Relaxed crystal structures

Be3N2 (P-3m1), relaxed in r2SCAN:
{"group": "P-3m1", "cell": {"a": 2.804, "c": 4.649}, "sites": [["Be", "1a", 0, 0, 0], ["Be", "2d", "1/3", "2/3", 0.6492], ["N", "2d", "1/3", "2/3", 0.2532]]}

Be3N2 (Cmc21), relaxed in r2SCAN:
{"group": "Cmc2_1", "cell": {"a": 8.834, "b": 5.002, "c": 4.724}, "sites": [["N", "8b", 0.1716, 0.1679, 0.2815], ["Be", "8b", 0.226, 0.1078, 0.6112], ["Be", "4a", 0, 0.186, 0.2686]]}

Be3N2 (Cmc21), relaxed in r2SCANh:
{"group": "Cmc2_1", "cell": {"a": 8.821, "b": 4.998, "c": 4.716}, "sites": [["N", "8b", 0.1716, 0.1677, 0.2815], ["Be", "8b", 0.2262, 0.1079, 0.6111], ["Be", "4a", 0, 0.1858, 0.2684]]}

Be3N2 (Ia-3d), relaxed in r2SCAN:
{"group": "Ia-3d", "cell": {"a": 6.42}, "sites": [["N", "16a", 0, 0, 0], ["Be", "24c", 0.125, 0, 0.25]]}

Be3N2 (Pnma), relaxed in r2SCAN:
{"group": "Pnma", "cell": {"a": 8.935, "b": 2.683, "c": 6.011}, "sites": [["N", "4c", 0.916, 0.25, 0.347], ["N", "4c", 0.3728, 0.25, 0.6005], ["Be", "4c", 0.0707, 0.25, 0.8968], ["Be", "4c", 0.9665, 0.25, 0.6216], ["Be", "4c", 0.2366, 0.25, 0.1358]]}

Ca3N2 (Pnma), no spin, relaxed in r2SCAN:
{"group": "Pnma", "cell": {"a": 12.012, "b": 3.518, "c": 7.966}, "sites": [["N", "4c", 1.0077, 0.25, 0.2902], ["N", "4c", 0.2631, 0.25, 0.489], ["Ca", "4c", 0.0875, 0.25, 0.8441], ["Ca", "4c", 0.8938, 0.25, 0.5341], ["Ca", "4c", 0.1912, 0.25, 0.1839]]}

Be3N2 (R-3m), relaxed in r2SCAN:
{"group": "R-3m", "cell": {"a": 2.865, "c": 33.786}, "sites": [["N", "6c", 0, 0, 0.0215], ["N", "6c", 0, 0, 0.4244], ["Be", "6c", 0, 0, 0.3698], ["Be", "6c", 0, 0, 0.2445], ["Be", "6c", 0, 0, 0.471]]}
